Relaxed structures: Pna21 BeSiN2(100) on I41/amd ZrSiO4(110)

2 cells of BeSiN2(100) on 2 of ZrSiO4(110), with [010] along [001]; the film is strained by +4.4% and +0.0% in the plane and −0.9% along its normal. The learned potential PET-MAD placed the film on the substrate, for up to three pairs of terminations. DFT then relaxed up to 6 Å on each side of the interface, with the rest of the substrate held and the rest of the film rigid, and the same atoms of each slab alone.

The strained slab of Pna21 BeSiN2(100) alone (28 Be, 56 N and 28 Si atoms), relaxed in r2SCAN+rVV10:
112
Lattice="3.233 5.0422 0 -7.8639 5.0422 0 0 0 28.8" pbc="T T F"
N -1.285 2.376 6.713
N -5.217 4.897 6.713
N 0.349 4.903 6.69
N -3.583 7.424 6.69
Si 0.097 1.513 6.893
Si -3.835 4.034 6.893
Be 1.665 4.068 6.861
Be -2.267 6.589 6.861
Be -0.92 4.02 7.304
N 3.132 4.92 7.308
Si 0.645 6.416 7.336
Be -4.852 6.541 7.304
N -0.8 7.441 7.308
Si -3.286 8.937 7.335
N 1.47 2.396 7.405
N -2.462 4.917 7.405
Si 0.996 2.744 9.101
Si -2.936 5.265 9.102
Be 2.574 5.264 9.125
N 1.093 6.205 9.074
Be -1.358 7.785 9.124
N -2.838 8.726 9.074
N -0.458 3.691 9.152
N -4.39 6.212 9.152
N 2.289 3.658 9.836
N -1.642 6.18 9.836
N 0.672 1.198 9.871
Be -1.774 2.726 9.876
N -3.26 3.719 9.871
Be -5.706 5.247 9.876
Si -0.141 5.251 9.875
Si -4.073 7.772 9.875
Si 0.19 1.475 11.527
Si -3.742 3.996 11.527
Be 1.801 4.002 11.522
N 0.322 4.992 11.534
Be -2.131 6.523 11.522
N -3.61 7.513 11.534
N -1.304 2.39 11.57
N -5.236 4.912 11.57
N 1.441 2.409 12.34
N -2.49 4.93 12.34
N 3.123 4.969 12.306
Si 0.649 6.516 12.349
N -0.809 7.49 12.306
Si -3.283 9.037 12.349
Be -0.978 3.999 12.353
Be -4.91 6.521 12.353
Si 1 2.734 13.989
N -0.457 3.709 14.03
Si -2.932 5.255 13.989
Be 2.606 5.258 13.986
N -4.389 6.23 14.03
N 1.094 6.19 13.996
Be -1.326 7.78 13.986
N -2.837 8.711 13.996
N 0.672 1.209 14.802
Be -1.78 2.741 14.816
N -3.26 3.73 14.802
N 2.279 3.652 14.768
Be -5.712 5.262 14.816
Si -0.159 5.258 14.81
N -1.653 6.173 14.768
Si -4.091 7.779 14.81
Be 1.801 4.002 16.446
Be -2.131 6.523 16.446
Si 0.19 1.475 16.451
N -1.304 2.39 16.494
Si -3.742 3.996 16.451
N -5.236 4.912 16.494
N 0.322 4.992 16.459
N -3.61 7.513 16.459
N 3.123 4.969 17.231
N -0.809 7.49 17.231
N 1.441 2.409 17.264
Be -0.978 3.999 17.278
N -2.49 4.93 17.264
Be -4.91 6.521 17.278
Si 0.649 6.516 17.273
Si -3.283 9.037 17.273
Si 1.014 2.72 18.917
Si -2.918 5.241 18.917
Be 2.624 5.255 18.918
N 1.102 6.191 18.93
Be -1.308 7.776 18.918
N -2.829 8.712 18.93
N -0.456 3.695 18.958
N -4.388 6.216 18.958
Be -1.797 2.768 19.649
N 2.3 3.658 19.64
Be -5.729 5.289 19.649
N -1.632 6.179 19.64
N 0.662 1.199 19.72
N -3.27 3.72 19.72
Si -0.17 5.251 19.691
Si -4.102 7.772 19.691
N 0.343 4.969 21.386
N -3.589 7.49 21.386
Si 0.282 1.52 21.451
N -1.25 2.407 21.502
Be 1.799 3.946 21.501
Si -3.65 4.041 21.451
N -5.182 4.928 21.502
Be -2.133 6.467 21.501
Be -1.099 4.093 21.923
Be -5.031 6.614 21.923
Si 0.573 6.588 21.896
Si -3.358 9.109 21.896
N 1.529 2.422 22.104
N -2.403 4.943 22.104
N 3.144 4.961 22.078
N -0.788 7.482 22.078
